Relaxed surfaces of Ga2TeSe2 (Imm2)

Miller indices refer to the conventional cell with roughly a = 3.9 Å, b = 11.8 Å, c = 5.7 Å. A slab's termination, or an adsorbate's site, needn't be the most stable one. Unless it was free, the lattice is the bulk crystal's, which may come from another functional.

A (130) slab (12 Ga, 12 Se and 6 Te atoms), relaxed in r2SCAN+rVV10:
30
Lattice="5.6477 0 0 -2.8239 8.4212 0 0 0 31.0687" pbc="T T F"
Te 1.291 4.446 8.158
Se 4.194 1.037 8.455
Se -1.414 6.943 8.535
Ga 2.423 2.404 8.987
Ga 2.862 5.596 9.867
Ga 0.127 8.031 9.923
Te 1.352 1.346 11.21
Se -1.321 4.094 11.28
Se 1.583 6.921 11.51
Ga 2.842 2.818 12.733
Ga -0.016 5.577 12.739
Se 4.342 1.431 14.107
Te -1.555 7.124 14.072
Se 1.507 4.275 14.185
Ga 2.825 0.094 15.515
Ga 0.001 2.915 15.554
Se 1.507 7.155 16.884
Se 1.519 1.578 16.962
Te 4.093 4.305 16.996
Ga 0.018 0.19 18.336
Ga -0.016 5.853 18.329
Se 1.583 4.509 19.559
Se -1.321 7.336 19.788
Te 4.176 1.663 19.859
Ga 0.127 3.398 21.145
Ga 2.862 5.833 21.202
Ga 5.247 0.605 22.081
Se -1.414 4.487 22.533
Se 1.37 1.972 22.613
Te 1.291 6.984 22.911

A (130) slab (12 Ga, 12 Se and 6 Te atoms), relaxed in r2SCAN+rVV10 with the first 10 atoms held:
30
Lattice="5.6477 0 0 -2.8239 8.4212 0 0 0 29.7274" pbc="T T F"
Se -1.324 4.132 12.74
Te 1.248 1.353 12.768
Se 1.5 6.995 12.795
Ga 2.801 2.795 14.159
Ga -0.023 5.626 14.182
Se 4.323 1.426 15.546
Se 1.5 4.289 15.6
Te -1.576 7.068 15.573
Ga 2.801 0.089 16.964
Ga -0.023 2.92 16.987
Se 1.293 0.994 7.087
Se 3.674 4.194 7.221
Te 1.721 5.846 7.359
Ga 2.603 2.421 8.469
Ga 2.883 7.956 8.465
Se 4.264 1.069 9.843
Se -1.282 6.684 10.004
Te 1.153 3.797 10.209
Ga -0.016 8.27 11.328
Ga 2.766 5.449 11.357
Se 1.455 7.087 18.269
Se 1.444 1.552 18.381
Te 4.064 4.251 18.478
Ga 5.578 0.062 19.737
Ga -0.007 5.727 19.859
Se -1.211 7.418 21.081
Ga 1.782 2.384 21.226
Se 1.614 4.884 21.366
Te 4.637 1.625 21.576
Ga 2.41 7.052 22.914

A (110) slab (8 Ga, 8 Se and 4 Te atoms), relaxed in r2SCAN+rVV10:
20
Lattice="5.6477 0 0 -2.8239 6.3663 0 0 0 27.8898" pbc="T T F"
Se -1.335 3.341 7.192
Te 1.356 0.881 7.861
Ga -0.318 5.09 8.32
Ga 2.868 2.655 8.936
Se 1.544 4.596 9.788
Se 4.315 1.918 10.832
Ga -0.006 3.853 11.544
Te -1.559 5.821 11.993
Ga 2.823 1.344 12.683
Se 1.512 3.297 13.384
Se 4.336 0.683 14.506
Ga -0.001 2.636 15.207
Te -1.559 4.525 15.897
Ga 2.818 0.127 16.346
Se 1.491 2.062 17.058
Se 1.544 5.75 18.102
Ga 0.044 1.325 18.954
Ga -0.318 5.256 19.57
Te 4.18 3.098 20.029
Se 1.489 0.639 20.698

A (100) slab (12 Ga, 12 Se and 6 Te atoms), relaxed in r2SCAN+rVV10 with the first 10 atoms held:
30
Lattice="5.6477 0 0 0 12.1213 0 0 0 24.0045" pbc="T T F"
Se 4.323 1.981 11.028
Ga 5.625 4.057 11.028
Te 4.072 6.061 11.028
Ga 5.625 8.064 11.028
Se 4.323 10.14 11.028
Te 1.248 0 12.977
Ga 2.801 2.004 12.977
Se 1.5 4.08 12.977
Se 1.5 8.042 12.977
Ga 2.801 10.118 12.977
Te 4.792 6.061 6.142
Se 4.2 2.16 7.072
Se 4.2 9.961 7.072
Ga 5.41 4.062 7.547
Ga 5.41 8.059 7.547
Te 1.246 0 8.755
Ga 2.858 1.958 9.03
Ga 2.858 10.163 9.03
Se 1.546 4.124 9.151
Se 1.546 7.997 9.151
Se 4.37 1.936 14.854
Se 4.37 10.185 14.854
Ga 0.034 4.103 14.974
Ga 0.034 8.019 14.974
Te 4.07 6.061 15.25
Ga 2.586 1.998 16.458
Ga 2.586 10.123 16.458
Se 1.376 3.901 16.932
Se 1.376 8.221 16.932
Te 1.968 0 17.863

A (112) slab (12 Ga, 12 Se and 6 Te atoms), relaxed in r2SCAN+rVV10 with the first 10 atoms held:
30
Lattice="6.9645 0 0 -2.493 8.525 0 0 0 27.1871" pbc="T T F"
Te 2.221 6.919 11.624
Ga -0.153 7.135 12.489
Se -1.296 4.944 12.581
Ga 3.335 5.306 13.232
Se 2.152 3.135 13.316
Te 5.805 1.387 13.871
Ga 3.431 1.602 14.736
Se -0.205 7.936 14.828
Ga 4.426 8.298 15.479
Se 3.243 6.128 15.563
Te 0.015 0.955 7.216
Se 0.929 7.54 7.85
Ga 4.807 0.727 8.454
Se 4.475 5.743 8.731
Ga -1.258 7.777 8.763
Te 1.161 3.998 9.379
Ga 5.683 4.326 10.139
Se 4.594 2.075 10.437
Ga 2.227 2.318 10.972
Se 1.083 0.169 11.097
Te -0.071 4.652 16.43
Ga 4.372 4.444 16.97
Se 3.34 2.279 17.06
Se 0.11 0.317 17.831
Ga 0.996 2.644 17.846
Ga -0.873 6.808 18.275
Se 4.469 5.118 19.31
Ga 2.093 5.364 19.645
Te 1.086 7.648 19.721
Se 1.193 3.273 20.13
